Relaxed surfaces of Sr2PbO4 (Pbam)

Miller indices refer to the conventional cell with roughly a = 6.2 Å, b = 10.1 Å, c = 3.5 Å. A slab's termination, or an adsorbate's site, needn't be the most stable one. Unless it was free, the lattice is the bulk crystal's, which may come from another functional.

A (010) slab (16 O, 4 Pb and 8 Sr atoms), relaxed in r2SCAN with the first 10 atoms held:
28
Lattice="-7.0243 0 0 -3.5122 -6.1683 0 0 0 24.2147" pbc="T T F"
O -7.016 -4.158 6.513
O -3.505 -4.158 6.513
Pb -5.266 -2.998 7.129
Pb -1.754 -2.999 7.128
O -7.032 -1.682 7.674
O -3.519 -1.682 7.674
Sr -7.024 -5.711 8.905
Sr -3.512 -5.711 8.905
O -8.78 -3.904 9.026
O -5.268 -3.904 9.026
O -5.269 -0.822 10.185
O -1.757 -0.822 10.185
Sr -7.025 -2.64 10.324
Sr -3.512 -2.64 10.324
O -7.025 -4.799 11.64
O -3.513 -4.799 11.64
Pb -5.269 -0.013 12.15
Pb -1.757 -0.013 12.15
O -7.025 -1.396 12.641
O -3.513 -1.396 12.641
Sr -7.025 -3.585 13.971
Sr -3.513 -3.585 13.971
O -8.781 -5.425 14.154
O -5.269 -5.424 14.154
O -5.269 -2.341 15.175
O -1.756 -2.342 15.175
Sr -7.025 -0.761 15.205
Sr -3.513 -0.761 15.204

A (010) slab with H added as an adsorbate (1 H, 16 O, 4 Pb and 8 Sr atoms, net moment 1 μB), relaxed in r2SCAN with the first 8 atoms held:
29
Lattice="-7.0243 0 0 -3.5122 -6.1683 0 0 0 24.2147" pbc="T T F"
O -5.268 -2.328 6.539
O -1.755 -2.328 6.539
Sr -7.023 -0.748 6.513
Sr -3.511 -0.748 6.513
O -8.78 -5.409 7.572
O -5.268 -5.409 7.572
Sr -7.024 -3.572 7.749
Sr -3.512 -3.572 7.749
O -7.007 -1.372 9.089
O -3.495 -1.381 9.079
Pb -8.76 -6.154 9.583
Pb -5.263 -6.154 9.583
O -7.015 -4.769 10.063
O -3.505 -4.777 10.086
Sr -6.995 -2.606 11.371
Sr -3.482 -2.607 11.375
O -5.212 -0.788 11.557
O -1.751 -0.787 11.559
O -8.734 -3.877 12.664
O -5.252 -3.877 12.666
Sr -3.485 -5.644 12.79
Sr -6.994 -5.681 12.939
O -7.011 -1.581 13.998
O -3.503 -1.743 14.154
Pb -5.325 -2.909 14.559
Pb -1.663 -2.91 14.56
O -3.494 -4.382 15.133
O -7.001 -4.134 15.221
H -3.476 -4.876 15.961

A (010) slab with H added as an adsorbate (1 H, 16 O, 4 Pb and 8 Sr atoms, net moment 1 μB), relaxed in r2SCAN with the first 10 atoms held:
29
Lattice="-7.0243 0 0 -3.5122 -6.1683 0 0 0 24.2147" pbc="T T F"
O -7.016 -4.158 6.513
O -3.505 -4.158 6.513
Pb -5.266 -2.998 7.129
Pb -1.754 -2.999 7.128
O -7.032 -1.682 7.674
O -3.519 -1.682 7.674
Sr -7.024 -5.711 8.905
Sr -3.512 -5.711 8.905
O -8.78 -3.904 9.026
O -5.268 -3.904 9.026
O -5.261 -0.842 10.173
O -1.756 -0.812 10.185
Sr -7.027 -2.626 10.326
Sr -3.514 -2.626 10.323
O -6.955 -4.736 11.713
O -3.615 -4.738 11.707
Pb -5.284 -6.162 12.159
Pb -5.285 -0.002 12.169
O -7.156 -1.419 12.736
O -3.385 -1.43 12.753
Sr -7.02 -3.584 13.988
Sr -3.583 -3.596 13.977
O -5.29 -5.407 14.232
O -8.808 -5.156 14.757
O -5.284 -2.292 15.153
Sr -6.98 -0.651 15.215
Sr -3.581 -0.662 15.197
O -1.759 -2.312 15.644
H -8.779 -3.156 16.111

A (010) slab with H added as an adsorbate (1 H, 16 O, 4 Pb and 8 Sr atoms, net moment 1 μB), relaxed in r2SCAN with the first 8 atoms held:
29
Lattice="-7.0243 0 0 -3.5122 -6.1683 0 0 0 24.2147" pbc="T T F"
O -5.268 -2.328 6.539
O -1.755 -2.328 6.539
Sr -7.023 -0.748 6.513
Sr -3.511 -0.748 6.513
O -8.78 -5.409 7.572
O -5.268 -5.409 7.572
Sr -7.024 -3.572 7.749
Sr -3.512 -3.572 7.749
O -7.02 -1.375 9.076
O -3.49 -1.383 9.083
Pb -8.771 -6.165 9.575
Pb -5.27 -6.154 9.586
O -7.037 -4.777 10.051
O -3.509 -4.772 10.089
Sr -7.031 -2.645 11.338
Sr -3.488 -2.586 11.404
O -5.25 -0.801 11.539
O -1.747 -0.788 11.568
O -5.309 -3.866 12.593
Sr -3.497 -5.615 12.736
O -8.727 -3.846 12.726
Sr -7.033 -5.697 12.957
O -3.599 -1.751 14.111
O -6.717 -1.385 14.339
Pb -5.196 -3.1 14.566
Pb -1.855 -3.126 14.773
O -3.61 -4.468 15.064
H -6.761 -0.838 15.137
O -6.892 -4.19 15.151

A (010) slab with H added as an adsorbate (1 H, 16 O, 4 Pb and 8 Sr atoms, net moment 1 μB), relaxed in r2SCAN with the first 10 atoms held:
29
Lattice="-7.0243 0 0 -3.5122 -6.1683 0 0 0 24.2147" pbc="T T F"
O -7.016 -4.158 6.513
O -3.505 -4.158 6.513
Pb -5.266 -2.998 7.129
Pb -1.754 -2.999 7.128
O -7.032 -1.682 7.674
O -3.519 -1.682 7.674
Sr -7.024 -5.711 8.905
Sr -3.512 -5.711 8.905
O -8.78 -3.904 9.026
O -5.268 -3.904 9.026
O -5.267 -0.806 10.189
O -1.749 -0.837 10.16
Sr -7.023 -2.631 10.328
Sr -3.519 -2.632 10.329
O -7.106 -4.747 11.702
O -3.462 -4.748 11.702
Pb -1.765 -0.045 12.128
Pb -5.279 -0.004 12.177
O -6.944 -1.418 12.704
O -3.601 -1.412 12.689
Sr -7.07 -3.59 14.009
Sr -3.496 -3.563 14.011
O -8.8 -5.426 14.226
O -1.757 -2.285 15.071
O -5.324 -5.103 15.339
O -5.247 -2.401 15.34
Sr -7.016 -0.751 15.281
Sr -3.539 -0.739 15.32
H -5.291 -4.16 15.67

A (010) slab with H added as an adsorbate (1 H, 16 O, 4 Pb and 8 Sr atoms, net moment 1 μB), relaxed in r2SCAN with the first 8 atoms held:
29
Lattice="-7.0243 0 0 -3.5122 -6.1683 0 0 0 24.2147" pbc="T T F"
O -5.268 -2.328 6.539
O -1.755 -2.328 6.539
Sr -7.023 -0.748 6.513
Sr -3.511 -0.748 6.513
O -8.78 -5.409 7.572
O -5.268 -5.409 7.572
Sr -7.024 -3.572 7.749
Sr -3.512 -3.572 7.749
O -7.018 -1.377 9.083
O -3.49 -1.386 9.073
Pb -5.27 -6.154 9.587
Pb -5.255 -0.001 9.573
O -7.037 -4.777 10.063
O -3.501 -4.786 10.084
Sr -7.028 -2.62 11.366
Sr -3.483 -2.621 11.373
O -5.223 -0.807 11.539
O -1.763 -0.798 11.562
O -5.271 -3.912 12.567
Sr -3.484 -5.663 12.785
O -8.754 -3.874 12.757
Sr -7.018 -5.698 12.926
O -6.947 -1.625 13.971
O -3.629 -1.754 14.121
Pb -5.316 -2.978 14.456
Pb -8.66 -2.899 14.672
O -3.746 -4.482 15.096
O -6.864 -4.203 15.198
H -3.996 -4.997 15.871

A (010) slab with H added as an adsorbate (1 H, 16 O, 4 Pb and 8 Sr atoms, net moment 1 μB), relaxed in r2SCAN with the first 8 atoms held:
29
Lattice="-7.0243 0 0 -3.5122 -6.1683 0 0 0 24.2147" pbc="T T F"
O -5.268 -2.328 6.539
O -1.755 -2.328 6.539
Sr -7.023 -0.748 6.513
Sr -3.511 -0.748 6.513
O -8.78 -5.409 7.572
O -5.268 -5.409 7.572
Sr -7.024 -3.572 7.749
Sr -3.512 -3.572 7.749
O -7.032 -1.377 9.09
O -3.503 -1.384 9.08
Pb -5.275 -6.153 9.587
Pb -5.26 -0.001 9.575
O -7.035 -4.777 10.064
O -3.498 -4.785 10.084
Sr -7.041 -2.621 11.372
Sr -3.495 -2.618 11.376
O -5.243 -0.807 11.544
O -1.778 -0.795 11.561
O -5.279 -3.909 12.577
Sr -3.498 -5.665 12.791
O -8.768 -3.877 12.767
Sr -7.03 -5.699 12.934
O -6.953 -1.62 13.991
O -3.623 -1.753 14.122
Pb -5.319 -2.966 14.458
Pb -8.667 -2.914 14.684
O -3.733 -4.461 15.123
O -6.854 -4.215 15.198
H -3.955 -4.923 15.938

A (010) slab (16 O, 4 Pb and 8 Sr atoms), relaxed in r2SCAN with the first 8 atoms held:
28
Lattice="-7.0243 0 0 -3.5122 -6.1683 0 0 0 24.2147" pbc="T T F"
O -5.268 -2.328 6.539
O -1.755 -2.328 6.539
Sr -7.023 -0.748 6.513
Sr -3.511 -0.748 6.513
O -8.78 -5.409 7.572
O -5.268 -5.409 7.572
Sr -7.024 -3.572 7.749
Sr -3.512 -3.572 7.749
O -7.023 -1.38 9.086
O -3.511 -1.38 9.085
Pb -8.78 -6.158 9.585
Pb -5.268 -6.158 9.585
O -7.024 -4.781 10.07
O -3.512 -4.782 10.07
Sr -7.023 -2.619 11.368
Sr -3.511 -2.617 11.364
O -5.266 -0.799 11.557
O -1.757 -0.799 11.557
O -8.782 -3.909 12.634
O -5.269 -3.91 12.633
Sr -7.024 -5.69 12.884
Sr -3.511 -5.691 12.883
O -7.014 -1.689 14.058
O -3.502 -1.687 14.062
Pb -5.269 -3.009 14.544
Pb -1.758 -3.01 14.545
O -7.033 -4.19 15.146
O -3.52 -4.192 15.146
